Relaxed structures: Pm-3n Mo3Ge(110) on P21/m ZrS3(001)

1 cell of Mo3Ge(110) on 2 of ZrS3(001), with [001] along [100]; the film is strained by +4.3% and +4.3% in the plane and −2.7% along its normal. The learned potential PET-MAD placed the film on the substrate, for up to three pairs of terminations. DFT then relaxed up to 6 Å on each side of the interface, with the rest of the substrate held and the rest of the film rigid, and the same atoms of each slab alone.

The interface (8 Ge, 24 Mo, 36 S and 12 Zr atoms), relaxed in r2SCAN+rVV10:
80
Lattice="0 5.1429 0 -7.2734 0 0 0 0 51.2" pbc="T T F"
S -6.37 1.978 6.723
S -2.734 1.978 6.723
S -6.364 5.057 6.716
S -2.727 5.057 6.716
Zr -4.548 0.947 8.292
Zr -0.911 0.947 8.292
S -4.546 3.519 9.204
S -0.909 3.519 9.204
S -6.365 0.942 10.156
S -2.728 0.942 10.156
Zr -6.364 3.515 11.067
Zr -2.728 3.515 11.067
S -4.546 2.474 12.627
S -0.909 2.474 12.627
S -4.546 4.537 12.647
S -0.909 4.537 12.647
S -6.364 1.086 15.667
S -2.728 1.086 15.667
S -6.364 3.149 15.687
S -2.728 3.149 15.687
Zr -4.546 2.108 17.247
Zr -0.909 2.108 17.247
S -4.546 4.681 18.144
S -0.909 4.681 18.144
S -6.364 2.108 19.117
S -2.728 2.108 19.117
Zr -6.364 4.681 20.014
Zr -2.728 4.681 20.014
S -4.546 0.56 21.593
S -0.909 0.56 21.593
S -4.546 3.64 21.573
S -0.909 3.64 21.573
S -6.364 2.251 24.613
S -2.728 2.251 24.613
S -6.364 4.315 24.633
S -2.728 4.315 24.633
Zr -4.546 3.274 26.193
Zr -0.909 3.274 26.193
S -4.487 0.702 27.134
S -0.955 0.702 27.111
S -6.383 3.271 28.014
S -2.705 3.274 28.105
Zr -6.397 0.693 28.919
Zr -2.655 0.702 29.088
S -4.585 1.923 30.361
S -4.579 4.628 30.384
S -0.767 1.994 30.6
S -0.77 4.553 30.606
Mo -6.203 0.713 31.946
Mo -3.916 3.241 32.199
Mo -1.467 2.033 32.981
Mo -1.454 4.508 32.99
Mo -4.168 0.688 33.646
Mo -5.909 3.265 33.61
Ge -6.862 0.699 34.52
Ge -3.26 3.265 34.678
Mo -2.37 0.695 35.373
Mo -0.495 3.27 35.38
Mo -5.086 1.966 36.227
Mo -5.085 4.563 36.227
Mo -0.538 0.695 37.073
Mo -2.301 3.264 37.111
Ge -3.249 0.692 37.92
Ge -6.887 3.265 37.917
Mo -5.974 0.693 38.761
Mo -4.168 3.263 38.763
Mo -1.43 1.981 39.616
Mo -1.427 4.553 39.615
Mo -4.177 0.696 40.472
Mo -5.962 3.266 40.474
Ge -6.869 0.696 41.296
Ge -3.263 3.267 41.295
Mo -2.226 0.693 42.134
Mo -0.637 3.263 42.135
Mo -5.069 1.978 42.959
Mo -5.07 4.55 42.958
Mo -0.38 0.695 43.815
Mo -2.478 3.268 43.818
Ge -3.219 0.695 44.528
Ge -6.922 3.265 44.528

The strained slab of Pm-3n Mo3Ge(110) alone (8 Ge and 24 Mo atoms), relaxed in r2SCAN+rVV10:
32
Lattice="0 5.1429 0 -7.2734 0 0 0 0 25.6" pbc="T T F"
Mo -6.342 1.02 6.602
Mo -3.828 2.949 6.606
Mo -1.455 4.553 7.444
Mo -1.456 1.963 7.465
Mo -4.286 0.73 7.945
Mo -5.885 3.206 7.947
Ge -6.877 0.66 9.055
Ge -3.295 3.281 9.059
Mo -2.426 0.657 9.774
Mo -0.476 3.287 9.772
Mo -5.085 1.972 10.656
Mo -5.087 4.543 10.679
Mo -0.587 0.69 11.514
Mo -2.313 3.254 11.515
Ge -3.266 0.684 12.334
Ge -6.904 3.257 12.331
Mo -5.991 0.685 13.175
Mo -4.185 3.256 13.177
Mo -1.447 1.974 14.03
Mo -1.445 4.545 14.029
Mo -4.194 0.688 14.886
Mo -5.979 3.258 14.888
Ge -6.886 0.688 15.71
Ge -3.28 3.259 15.709
Mo -2.244 0.685 16.548
Mo -0.654 3.256 16.549
Mo -5.086 1.97 17.373
Mo -5.088 4.542 17.372
Mo -0.398 0.687 18.229
Mo -2.496 3.26 18.232
Ge -3.236 0.687 18.942
Ge -6.94 3.257 18.942

The interface (8 Ge, 24 Mo, 36 S and 12 Zr atoms), relaxed in r2SCAN+rVV10:
80
Lattice="0 5.1429 0 -7.2734 0 0 0 0 51.84" pbc="T T F"
S -6.37 1.978 6.779
S -2.734 1.978 6.779
S -6.364 5.057 6.773
S -2.727 5.057 6.773
Zr -4.548 0.947 8.348
Zr -0.911 0.947 8.348
S -4.546 3.519 9.261
S -0.909 3.519 9.261
S -6.365 0.942 10.212
S -2.728 0.942 10.212
Zr -6.364 3.515 11.124
Zr -2.728 3.515 11.124
S -4.546 2.474 12.684
S -0.909 2.474 12.684
S -4.546 4.537 12.703
S -0.909 4.537 12.703
S -6.364 1.086 15.723
S -2.728 1.086 15.723
S -6.364 3.149 15.743
S -2.728 3.149 15.743
Zr -4.546 2.108 17.303
Zr -0.909 2.108 17.303
S -4.546 4.681 18.2
S -0.909 4.681 18.2
S -6.364 2.108 19.173
S -2.728 2.108 19.173
Zr -6.364 4.681 20.07
Zr -2.728 4.681 20.07
S -4.546 0.56 21.65
S -0.909 0.56 21.65
S -4.546 3.64 21.63
S -0.909 3.64 21.63
S -6.364 2.251 24.67
S -2.728 2.251 24.67
S -6.364 4.315 24.689
S -2.728 4.315 24.689
Zr -4.546 3.274 26.249
Zr -0.909 3.274 26.249
S -4.609 0.702 27.153
S -0.874 0.731 27.153
S -2.712 3.278 28.065
S -6.343 3.311 28.178
Zr -2.754 0.716 28.918
Zr -6.369 0.826 29.123
S -1 4.957 30.424
S -4.502 4.936 30.669
S -3.243 2.327 30.872
S -6.474 2.151 31.296
Ge -1.763 3.323 32.157
Mo -2.856 0.56 32.452
Mo -4.853 3.341 32.572
Mo -0.049 1.959 33.505
Mo -0.082 4.662 33.648
Mo -4.642 0.621 34.215
Mo -2.986 3.186 34.383
Ge -2.004 0.666 35.105
Ge -5.589 3.176 35.155
Mo -6.488 0.627 35.996
Mo -1.074 3.244 36.01
Mo -3.776 1.927 36.842
Mo -3.778 4.518 36.822
Mo -1.039 0.649 37.68
Mo -6.51 3.225 37.676
Ge -5.591 0.652 38.521
Ge -1.953 3.222 38.524
Mo -2.872 0.651 39.367
Mo -4.679 3.223 39.365
Mo -0.143 1.942 40.21
Mo -0.148 4.495 40.215
Mo -4.683 0.653 41.057
Mo -2.855 3.23 41.099
Ge -1.97 0.688 41.844
Ge -5.624 3.234 41.846
Mo -6.638 0.665 42.742
Mo -0.974 3.264 42.907
Mo -3.822 1.9 43.457
Mo -3.803 4.533 43.464
Mo -1.174 0.395 44.263
Mo -6.156 3.196 44.361
Ge -5.596 0.616 45.127

The strained slab of Pm-3n Mo3Ge(110) alone (8 Ge and 24 Mo atoms), relaxed in r2SCAN+rVV10:
32
Lattice="0 5.1429 0 -7.2734 0 0 0 0 26.88" pbc="T T F"
Ge -2.022 3.236 6.849
Mo -2.527 0.674 7.59
Mo -4.707 3.087 7.64
Mo -0.168 2.003 8.489
Mo -0.175 4.459 8.485
Mo -4.581 0.68 9.005
Mo -2.965 3.225 9.264
Ge -1.958 0.661 10.12
Ge -5.561 3.25 10.087
Mo -6.425 0.665 10.851
Mo -1.018 3.239 10.929
Mo -3.737 1.939 11.767
Mo -3.739 4.523 11.767
Mo -0.983 0.657 12.596
Mo -6.454 3.233 12.593
Ge -5.535 0.66 13.438
Ge -1.897 3.23 13.441
Mo -2.816 0.658 14.284
Mo -4.622 3.23 14.282
Mo -0.087 1.95 15.127
Mo -0.092 4.503 15.132
Mo -4.627 0.661 15.974
Mo -2.799 3.237 16.015
Ge -1.913 0.695 16.761
Ge -5.568 3.241 16.763
Mo -6.581 0.672 17.659
Mo -0.918 3.272 17.824
Mo -3.766 1.908 18.374
Mo -3.747 4.541 18.38
Mo -1.117 0.403 19.18
Mo -6.1 3.203 19.277
Ge -5.539 0.624 20.044
